Relaxed crystal structures

NpGa2 (P6/mmm), relaxed in r2SCAN:
{"group": "P6/mmm", "cell": {"a": 4.249, "c": 4.171}, "sites": [["Np", "1a", 0, 0, 0], ["Ga", "2d", "1/3", "2/3", 0.5]]}

NpGa6 (P4/nbm), relaxed in r2SCAN:
{"group": "P4/nbm", "origin": 2, "cell": {"a": 5.95, "c": 7.614}, "sites": [["Np", "2c", 0.75, 0.25, 0], ["Ga", "4g", 0.25, 0.25, 0.1594], ["Ga", "8m", 0.5498, 0.4502, 0.3469]]}

NpGa6 (P4/nbm), relaxed in PBE:
{"group": "P4/nbm", "origin": 2, "cell": {"a": 5.939, "c": 7.696}, "sites": [["Np", "2c", 0.75, 0.25, 0], ["Ga", "4g", 0.25, 0.25, 0.1594], ["Ga", "8m", 0.5685, 0.4315, 0.3517]]}

NpGa2 (P63/mmc), relaxed in r2SCAN:
{"group": "P6_3/mmc", "cell": {"a": 4.252, "c": 8.322}, "sites": [["Np", "2b", 0, 0, 0.25], ["Ga", "4f", "1/3", "2/3", 0.0137]]}

NpGa2 (P4332), relaxed in r2SCAN:
{"group": "P4_332", "cell": {"a": 6.489}, "sites": [["Np", "4a", 0.125, 0.125, 0.125], ["Ga", "8c", 0.4361, 0.4361, 0.4361]]}

NpPtGa (P213), relaxed in r2SCAN:
{"group": "P2_13", "cell": {"a": 6.491}, "sites": [["Np", "4a", 0.1461, 0.1461, 0.1461], ["Pt", "4a", 0.4465, 0.4465, 0.4465], ["Ga", "4a", 0.8366, 0.8366, 0.8366]]}

NpGa6 (I4/mcm), relaxed in r2SCAN:
{"group": "I4/mcm", "cell": {"a": 5.954, "c": 15.221}, "sites": [["Np", "4d", 0, 0.5, 0], ["Ga", "8f", 0, 0, 0.0799], ["Ga", "16l", 0.1998, 0.6998, 0.1734]]}

NpGa2 (I41/amd), relaxed in r2SCAN:
{"group": "I4_1/amd", "origin": 1, "cell": {"a": 4.207, "c": 14.791}, "sites": [["Np", "4a", 0, 0, 0], ["Ga", "8e", 0, 0, 0.4175]]}

Np3Ga8 (P6/mmm), relaxed in r2SCAN:
{"group": "P6/mmm", "cell": {"a": 8.976, "c": 3.478}, "sites": [["Np", "3f", 0.5, 0, 0], ["Ga", "2d", "1/3", "2/3", 0.5], ["Ga", "6m", 0.1645, 0.329, 0.5]]}

Y3Ga8 (P6/mmm), no spin, relaxed in r2SCAN:
{"group": "P6/mmm", "cell": {"a": 8.744, "c": 3.553}, "sites": [["Y", "3f", 0.5, 0, 0], ["Ga", "2d", "1/3", "2/3", 0.5], ["Ga", "6m", 0.1642, 0.3284, 0.5]]}

NpGa2 (C2/m), relaxed in r2SCAN:
{"group": "C2/m", "cell": {"a": 15.423, "b": 4.213, "c": 4.196, "beta": 106.28}, "sites": [["Np", "4i", 0.1239, 0, 0.3721], ["Ga", "4i", 0.2927, 0, 0.0322], ["Ga", "4i", 0.4576, 0, 0.2051]]}
